Relaxed structures from a DFT study of interstitial Cl in amorphous InGaZnO4 (cooled at 270 K/ps)

They can include metastable forms and reference structures, such as a clean host or a free molecule. Learned potentials proposed many of the starting structures, and made any amorphous part.

A periodic cell (1 Cl, 24 Ga, 24 In, 96 O and 24 Zn atoms, charge -1), relaxed in r2SCAN:
169
Lattice="12.8664 0 0 0 12.8664 0 0 0 12.8664" pbc="T T T"
In 1.04 0.535 0.021
Zn 2.418 5.578 0.061
O 0.598 6.237 0.079
O 4.099 6.39 0.112
O 11.303 11.696 0.151
O 6.777 6.755 0.401
O 9.819 6.691 0.619
Zn 9.735 10.594 0.647
O 11.662 4.261 0.888
Cl 6.325 9.899 0.917
Zn 9.111 3.032 0.955
Ga 2.995 9.166 1.044
Zn 10.748 0.465 1.1
O 5.113 1.13 1.077
Zn 7.943 8.212 1.094
O 3.589 10.936 1.104
O 8.53 11.959 1.198
In 3.577 2.666 1.374
Ga 0.269 3.25 1.414
O 5.293 3.974 1.437
O 2.024 4.136 1.441
In 0.039 10.251 1.385
O 12.547 1.423 1.494
O 7.898 1.678 1.647
O 2.386 0.929 1.766
Ga 10.635 5.563 1.794
Zn 5.058 6.356 1.869
O 1.445 8.794 1.975
Zn 4.067 12.631 1.987
Zn 6.227 2.335 2.21
O 4.104 8.264 2.228
O 10.948 9.921 2.174
O 9.228 4.442 2.329
Zn 8.327 0.057 2.801
O 10.349 0.284 3.024
O 8.313 8.381 3.022
In 4.902 10.091 2.994
O 0.396 11.668 3.062
O 11.145 6.665 3.174
In 0.829 0.932 3.277
Ga 2.225 4.592 3.29
O 3.72 5.783 3.271
O 0.568 3.303 3.41
O 6.559 6.216 3.355
Zn 11.338 11.544 3.393
Ga 7.842 4.833 3.455
O 5.314 12.066 3.465
O 1.206 6.101 3.614
In 10.261 8.599 3.617
O 3.494 3.146 3.687
O 6.652 3.393 3.75
In 2.538 7.781 3.675
Zn 5.004 4.572 4.071
Ga 7.006 7.854 4.211
O 3.101 10.037 4.302
Ga 12.509 6.599 4.414
O 8.045 0.57 4.614
O 5.721 9.087 4.614
Zn 1.675 11.236 4.564
O 2.206 0.418 4.849
O 10.667 10.502 4.822
In 10.157 1.209 4.911
O 12.313 1.219 4.906
O 0.137 8.335 4.893
Zn 3.596 1.791 5.109
O 10.6 3.215 5.144
Ga 12.503 3.275 5.092
Zn 7.141 2.273 5.229
O 8.374 5.012 5.179
In 6.182 12.179 5.383
O 12.358 5.172 5.625
O 10.545 8.034 5.636
O 5.501 1.277 5.705
O 3.042 7.672 5.717
O 5.582 4.851 5.931
O 7.591 7.551 5.959
O 7.644 10.856 6.008
Ga 11.736 9.571 6.078
In 4.111 9.426 6.152
Zn 9.446 11.343 6.151
O 0.456 11.398 6.186
O 0.99 2.78 6.352
Ga 9.491 4.089 6.424
In 0.807 0.644 6.513
Ga 7.097 5.814 6.472
Zn 1.356 7.889 6.487
O 9.881 0.332 6.835
O 8.277 2.698 6.762
Ga 9.455 7.363 6.915
O 4.785 11.415 6.883
O 3.632 2.579 6.96
Ga 4.581 4.261 7.319
O 8.754 5.665 7.449
O 0.095 9.147 7.415
Ga 12.28 5.398 7.465
In 7.264 9.536 7.513
O 10.746 10.644 7.466
O 5.407 8.791 7.726
In 5.314 1.431 7.819
O 10.819 4.051 7.823
Ga 8.668 1.301 7.918
Ga 1.996 3.273 7.852
O 3.003 4.857 7.946
O 0.747 6.673 7.855
O 2.769 9.899 7.862
Ga 1.082 10.74 7.857
O 11.008 6.734 8.029
O 7.127 0.359 8.144
O 2.029 12.483 8.149
O 12.358 1.16 8.227
O 6.105 6.047 8.217
O 8.909 8.525 8.19
Zn 11.188 12.44 8.182
Ga 3.764 11.571 8.514
O 5.644 3.375 8.573
O 0.409 4.191 8.585
Ga 11.927 2.885 8.796
Ga 5.284 7.528 9.003
In 12.275 8.071 9.077
Zn 9.739 10.193 9.162
O 4.691 0.191 9.311
Ga 6.592 4.713 9.413
In 9.735 5.697 9.449
In 2.017 5.987 9.359
O 2.167 2.311 9.479
O 7.73 10.407 9.49
O 9.401 1.628 9.551
O 3.575 7.336 9.552
O 8.294 4.247 9.676
O 0.769 10.41 9.693
Zn 6.782 12.081 9.713
Zn 1.535 0.469 9.826
In 2.573 9.128 9.99
O 10.666 11.918 9.999
O 11.013 9.192 10.261
O 3.736 10.785 10.271
O 0.999 7.65 10.365
O 11.537 3.073 10.585
O 5.992 8.077 10.637
O 11.394 6.137 10.743
O 8.754 7.019 10.8
Zn 7.799 8.857 10.804
In 10.918 0.989 10.89
Zn 8.451 2.745 10.86
O 0.014 0.281 11.034
O 5.726 5.231 10.95
O 1.853 4.833 11.07
Ga 2.294 3.039 11.155
In 12.242 10.947 11.193
In 4.788 0.867 11.401
O 6.649 2.027 11.463
O 2.76 0.353 11.566
O 6.309 12.27 11.559
In 12.509 4.653 11.705
Ga 5.497 6.859 11.91
In 10.529 7.863 11.87
O 3.92 2.841 12.018
Zn 2.993 11.269 12.034
Ga 0.858 7.875 12.24
O 2.504 8.79 12.191
O 0.912 2.734 12.411
In 5.971 3.775 12.39
Zn 8.347 5.896 12.375
O 9.684 1.447 12.541
O 8.152 4.01 12.454
O 8.932 9.175 12.48
O 12.296 8.979 12.555
O 1.092 11.273 12.724
In 7.583 0.431 12.806

A periodic cell (1 Cl, 24 Ga, 24 In, 96 O and 24 Zn atoms, charge -1), relaxed in HSE06:
169
Lattice="12.8664 0 0 0 12.8664 0 0 0 12.8664" pbc="T T T"
In 1.048 0.535 0.022
Zn 2.421 5.567 0.046
O 0.611 6.24 0.053
O 4.1 6.389 0.099
O 11.326 11.667 0.152
O 6.773 6.783 0.395
O 9.837 6.676 0.606
Zn 9.752 10.575 0.648
Zn 9.096 3.039 0.949
O 11.685 4.269 0.887
Ga 2.98 9.177 1.042
Cl 6.376 9.965 1
Zn 10.734 0.43 1.09
O 5.092 1.141 1.091
Zn 7.94 8.22 1.109
O 3.606 10.928 1.092
O 8.606 12.006 1.167
In 3.572 2.659 1.361
Ga 0.275 3.24 1.411
O 5.285 3.962 1.417
O 2.033 4.128 1.438
In 0.038 10.25 1.377
O 12.553 1.417 1.485
O 7.888 1.677 1.63
O 2.379 0.936 1.766
Ga 10.64 5.556 1.789
Zn 5.059 6.357 1.857
O 1.448 8.815 1.995
Zn 4.064 12.624 1.983
Zn 6.223 2.342 2.204
O 4.101 8.277 2.215
O 10.963 9.905 2.188
O 9.234 4.441 2.332
Zn 8.358 0.079 2.791
O 10.371 0.28 3.04
O 8.331 8.359 3.037
In 4.891 10.083 3.015
O 0.402 11.669 3.058
O 11.152 6.654 3.171
In 0.822 0.926 3.27
Ga 2.238 4.589 3.278
O 3.729 5.789 3.259
O 0.573 3.303 3.403
O 6.573 6.205 3.354
Zn 11.352 11.528 3.406
Ga 7.851 4.824 3.466
O 5.292 12.053 3.487
O 1.229 6.103 3.615
In 10.275 8.583 3.619
O 3.5 3.158 3.691
O 6.662 3.388 3.75
In 2.566 7.767 3.662
Zn 5.011 4.577 4.071
Ga 7.011 7.842 4.214
O 3.107 10.042 4.315
Ga 12.521 6.575 4.397
O 8.06 0.567 4.609
O 5.715 9.063 4.61
Zn 1.678 11.249 4.569
O 2.198 0.435 4.841
O 10.66 10.492 4.827
In 10.17 1.21 4.912
O 12.322 1.227 4.901
O 0.076 8.308 4.913
Zn 3.586 1.807 5.122
Ga 12.515 3.267 5.089
Zn 7.144 2.252 5.228
O 10.61 3.205 5.155
O 8.378 4.998 5.188
In 6.152 12.173 5.389
O 12.369 5.164 5.619
O 10.483 8.042 5.644
O 5.504 1.264 5.732
O 3.017 7.689 5.7
O 5.575 4.849 5.938
O 7.577 7.526 5.958
O 7.612 10.877 6.044
Ga 11.673 9.533 6.1
Zn 9.426 11.349 6.132
In 4.107 9.415 6.156
O 0.472 11.43 6.204
O 1.003 2.771 6.352
Ga 9.494 4.08 6.428
In 0.81 0.649 6.51
Ga 7.092 5.798 6.471
Zn 1.326 7.899 6.472
O 9.873 0.333 6.824
O 8.283 2.694 6.763
Ga 9.411 7.361 6.923
O 4.777 11.397 6.89
O 3.644 2.586 6.973
Ga 4.585 4.264 7.332
O 0.067 9.164 7.415
Ga 12.272 5.405 7.456
O 8.744 5.658 7.455
In 7.248 9.561 7.542
O 10.709 10.641 7.463
O 5.411 8.78 7.717
In 5.323 1.439 7.836
O 10.822 4.059 7.819
Ga 8.675 1.305 7.918
Ga 2 3.276 7.851
O 0.736 6.68 7.853
O 2.755 9.892 7.857
Ga 1.081 10.743 7.855
O 3.007 4.854 7.959
O 10.998 6.74 8.031
O 7.132 0.387 8.181
O 12.352 1.166 8.213
O 6.088 6.036 8.22
O 8.872 8.523 8.195
Zn 11.173 12.443 8.174
O 2.034 12.482 8.159
Ga 3.753 11.573 8.512
O 5.656 3.378 8.573
O 0.409 4.196 8.56
Ga 11.935 2.893 8.785
Ga 5.269 7.522 8.994
In 12.269 8.074 9.068
Zn 9.743 10.191 9.168
O 4.694 0.193 9.312
In 2.01 5.995 9.346
Ga 6.598 4.716 9.415
In 9.736 5.71 9.449
O 9.422 1.641 9.542
O 2.157 2.317 9.479
O 3.558 7.347 9.536
O 7.73 10.412 9.503
O 8.3 4.268 9.694
O 0.765 10.416 9.692
Zn 6.784 12.087 9.728
Zn 1.54 0.474 9.833
In 2.562 9.132 9.982
O 10.684 11.929 10.003
O 0.992 7.659 10.347
O 11.017 9.182 10.26
O 3.726 10.777 10.258
O 11.571 3.071 10.577
O 5.985 8.059 10.625
O 11.383 6.125 10.75
O 8.763 7.019 10.801
Zn 7.794 8.841 10.804
In 10.934 1.003 10.878
Zn 8.457 2.75 10.856
O 0.016 0.287 11.046
O 1.843 4.832 11.047
O 5.74 5.222 10.958
Ga 2.291 3.043 11.149
In 12.25 10.956 11.191
In 4.79 0.871 11.399
O 6.652 2.027 11.466
O 2.773 0.352 11.574
O 6.313 12.294 11.575
In 12.51 4.658 11.706
Ga 5.498 6.85 11.904
In 10.528 7.859 11.866
O 3.92 2.836 12.005
Zn 2.992 11.268 12.028
Ga 0.85 7.877 12.219
O 2.489 8.792 12.191
O 0.927 2.735 12.414
In 5.967 3.763 12.383
Zn 8.343 5.903 12.383
O 9.691 1.45 12.52
O 8.134 4.017 12.459
O 8.934 9.161 12.489
O 12.293 8.973 12.552
O 1.095 11.278 12.73
In 7.608 0.442 12.791

A periodic cell (24 Ga, 24 In, 96 O and 24 Zn atoms), relaxed in r2SCAN:
168
Lattice="12.8664 0 0 0 12.8664 0 0 0 12.8664" pbc="T T T"
In 1.046 0.537 0.015
Zn 2.396 5.578 0.046
O 0.579 6.249 0.064
O 4.042 6.47 0.11
O 11.191 11.719 0.114
O 6.732 6.834 0.394
O 9.736 6.697 0.633
Zn 9.653 10.647 0.685
O 11.648 4.272 0.879
O 5.126 1.158 1.046
Zn 9.061 2.992 0.955
Ga 3.109 9.095 0.966
O 3.833 10.845 1.031
Zn 10.802 0.515 1.085
Zn 8.1 8.049 1.108
O 8.165 11.727 1.257
In 3.568 2.67 1.37
Ga 0.259 3.264 1.406
O 5.281 3.996 1.407
O 2.018 4.143 1.429
In 0.08 10.174 1.422
O 12.559 1.427 1.498
O 7.886 1.614 1.657
O 2.412 0.9 1.757
Ga 10.6 5.551 1.786
Zn 5.105 6.317 1.827
Zn 4.107 12.619 1.89
O 1.581 8.768 1.96
O 10.949 9.903 2.148
Zn 6.236 2.35 2.194
O 4.301 8.317 2.162
O 9.207 4.418 2.316
Zn 8.251 12.821 2.793
O 10.278 0.231 2.954
O 8.238 8.475 2.99
In 4.794 10.138 3.065
O 0.388 11.643 3.052
O 3.711 5.816 3.221
O 11.104 6.679 3.151
In 0.844 0.918 3.267
Ga 2.201 4.6 3.278
O 6.573 6.218 3.338
O 0.557 3.31 3.394
Zn 11.328 11.535 3.361
O 5.364 12.064 3.409
Ga 7.837 4.819 3.46
O 1.194 6.113 3.612
In 2.597 7.742 3.64
In 10.216 8.62 3.611
O 3.48 3.174 3.682
O 6.629 3.396 3.741
Zn 4.981 4.587 4.064
Ga 6.966 7.864 4.2
O 3.054 10.032 4.311
Ga 12.48 6.605 4.389
O 8.029 0.553 4.601
O 5.684 9.095 4.619
Zn 1.624 11.228 4.589
O 10.633 10.513 4.797
O 2.19 0.416 4.85
In 10.133 1.188 4.853
O 12.288 1.207 4.858
O 0.068 8.348 4.875
Zn 3.571 1.8 5.103
O 10.569 3.194 5.129
Ga 12.47 3.274 5.068
Zn 7.126 2.259 5.21
O 8.36 5.01 5.18
In 6.169 12.177 5.386
O 12.315 5.173 5.598
O 10.478 8.046 5.623
O 5.479 1.271 5.685
O 3.013 7.667 5.695
O 5.549 4.864 5.921
O 7.555 7.549 5.943
O 7.617 10.841 6
Ga 11.683 9.565 6.066
Zn 9.413 11.355 6.131
In 4.077 9.413 6.17
O 0.41 11.412 6.185
O 0.953 2.778 6.336
Ga 9.467 4.072 6.419
Zn 1.309 7.895 6.445
In 0.767 0.65 6.5
Ga 7.072 5.812 6.465
O 9.868 0.337 6.805
O 8.236 2.696 6.759
Ga 9.421 7.354 6.913
O 4.741 11.413 6.854
O 3.61 2.577 6.95
Ga 4.552 4.261 7.309
Ga 12.252 5.396 7.442
O 0.054 9.152 7.398
O 8.72 5.659 7.452
In 7.247 9.527 7.509
O 10.7 10.636 7.45
O 5.38 8.8 7.731
In 5.305 1.438 7.803
Ga 1.965 3.265 7.838
O 10.793 4.049 7.812
O 0.715 6.678 7.823
O 2.717 9.895 7.837
Ga 8.651 1.291 7.897
O 2.969 4.85 7.927
Ga 1.033 10.745 7.855
O 10.981 6.733 8.024
O 7.109 0.348 8.133
O 1.99 12.477 8.143
O 12.34 1.156 8.231
O 6.079 6.051 8.215
O 8.877 8.504 8.2
Zn 11.16 12.438 8.16
Ga 3.727 11.579 8.491
O 5.617 3.381 8.568
O 0.378 4.193 8.575
Ga 11.892 2.883 8.796
Ga 5.253 7.529 8.997
In 12.237 8.086 9.062
Zn 9.711 10.197 9.155
O 4.668 0.189 9.282
In 1.976 5.979 9.331
Ga 6.567 4.718 9.406
In 9.706 5.709 9.445
O 9.393 1.635 9.527
O 2.134 2.304 9.47
O 3.545 7.318 9.541
O 7.706 10.401 9.489
O 8.266 4.263 9.711
O 0.724 10.399 9.695
Zn 6.752 12.07 9.705
Zn 1.475 0.471 9.81
In 2.545 9.118 9.937
O 10.646 11.911 9.974
O 3.712 10.771 10.231
O 0.966 7.646 10.337
O 10.972 9.189 10.276
O 11.52 3.058 10.591
O 5.948 8.088 10.635
Zn 8.42 2.718 10.843
O 11.342 6.144 10.768
O 8.716 7.03 10.81
Zn 7.759 8.86 10.799
In 10.882 0.966 10.888
O 5.713 5.227 10.964
O 12.852 0.258 11.053
Ga 2.268 3.043 11.139
O 1.829 4.837 11.059
In 12.203 10.943 11.21
In 4.755 0.839 11.36
O 6.632 1.978 11.435
O 2.739 0.313 11.555
O 6.252 12.218 11.556
In 12.484 4.657 11.692
Ga 5.449 6.856 11.889
In 10.481 7.88 11.879
O 3.893 2.819 12.001
Zn 2.952 11.228 11.993
O 2.475 8.829 12.145
Ga 0.841 7.875 12.201
Zn 8.275 5.863 12.321
O 0.904 2.729 12.411
In 5.934 3.715 12.355
O 9.634 1.397 12.547
O 8.104 3.987 12.465
O 8.829 9.185 12.532
O 12.283 8.978 12.566
In 7.516 0.37 12.83
O 1.09 11.272 12.794
